Relaxed point defects in CdCaHf2O6 (R3)

Each is one defect in a periodic cell, named by the atoms that it adds and removes. Nearby atoms may have rearranged, and its site needn't be the most stable one. Unless it was free, the lattice is the bulk crystal's, which may come from another functional.

One O vacancy (Ca8Cd8Hf16O47), relaxed in r2SCAN:
79
Lattice="5.5235 9.567 0 0 -19.1341 0 0 6.378 -10.0875" pbc="T T T"
Cd 2.742 4.771 -9.652
Cd 0.012 -9.57 -9.643
Cd 2.764 -4.786 -9.626
Cd 0.242 -0.489 -9.132
O 1.102 -11.312 -8.716
O 0.953 -7.739 -8.724
O 3.87 -6.517 -8.71
O 0.684 -4.875 -8.711
O 3.664 -2.901 -8.725
O 3.448 -0.106 -8.723
O 0.935 1.839 -8.694
O 3.882 3.039 -8.725
O 0.682 4.679 -8.732
O 3.682 6.59 -8.689
O 3.441 9.437 -8.69
Hf 2.786 -7.995 -7.805
Hf 5.513 -3.213 -7.819
Hf 2.738 1.615 -7.805
Hf 5.438 6.284 -7.705
Hf 0.016 -6.436 -7.323
Hf 2.839 -1.544 -7.281
Hf 2.727 7.971 -7.294
Hf 5.517 12.745 -7.307
O 1.614 -2.959 -6.53
O 2.099 -9.474 -6.387
O 1.8 -6.665 -6.412
O 4.828 -4.683 -6.433
O 4.566 -1.854 -6.39
O 2.125 0.112 -6.384
O 4.394 1.759 -6.415
O 1.796 2.928 -6.408
O 4.866 4.841 -6.391
O 1.582 6.536 -6.417
O 4.396 11.318 -6.411
O 4.497 7.631 -6.341
Ca 2.73 -4.77 -5.484
Ca 0.001 -0.029 -5.464
Ca 2.747 4.78 -5.452
Ca 0.017 -9.546 -5.43
Cd 0.003 -12.759 -4.576
Cd 2.758 -7.969 -4.57
Cd 2.777 1.6 -4.563
Cd 5.496 6.372 -4.491
O 1.112 -14.504 -3.698
O 0.957 -10.92 -3.672
O 3.89 -9.711 -3.663
O 0.703 -8.076 -3.665
O 3.723 -6.126 -3.707
O 1.113 -4.921 -3.691
O 3.451 -3.283 -3.712
O 0.956 -1.358 -3.683
O 3.894 -0.157 -3.685
O 0.699 1.479 -3.689
O 3.705 3.434 -3.685
O 3.423 6.286 -3.688
Hf 0.008 -15.956 -2.778
Hf 2.779 -1.597 -2.757
Hf 2.765 -11.158 -2.74
Hf 5.518 3.19 -2.682
Hf 0.007 -9.566 -2.266
Hf 2.767 -4.788 -2.292
Hf 0.02 -0.02 -2.263
Hf 2.758 4.782 -2.274
O 2.094 -12.656 -1.361
O 4.893 -7.886 -1.372
O 1.67 -6.215 -1.412
O 4.559 -5.071 -1.378
O 2.108 -3.1 -1.375
O 4.399 -1.433 -1.373
O 1.821 -0.264 -1.372
O 4.842 1.669 -1.389
O 1.622 3.365 -1.372
O 4.538 4.535 -1.419
O 4.411 8.129 -1.36
O 1.803 -9.828 -1.345
Ca 2.825 -7.943 -0.493
Ca 0.002 -3.293 -0.396
Ca 5.519 -3.198 -0.429
Ca 2.798 1.626 -0.404
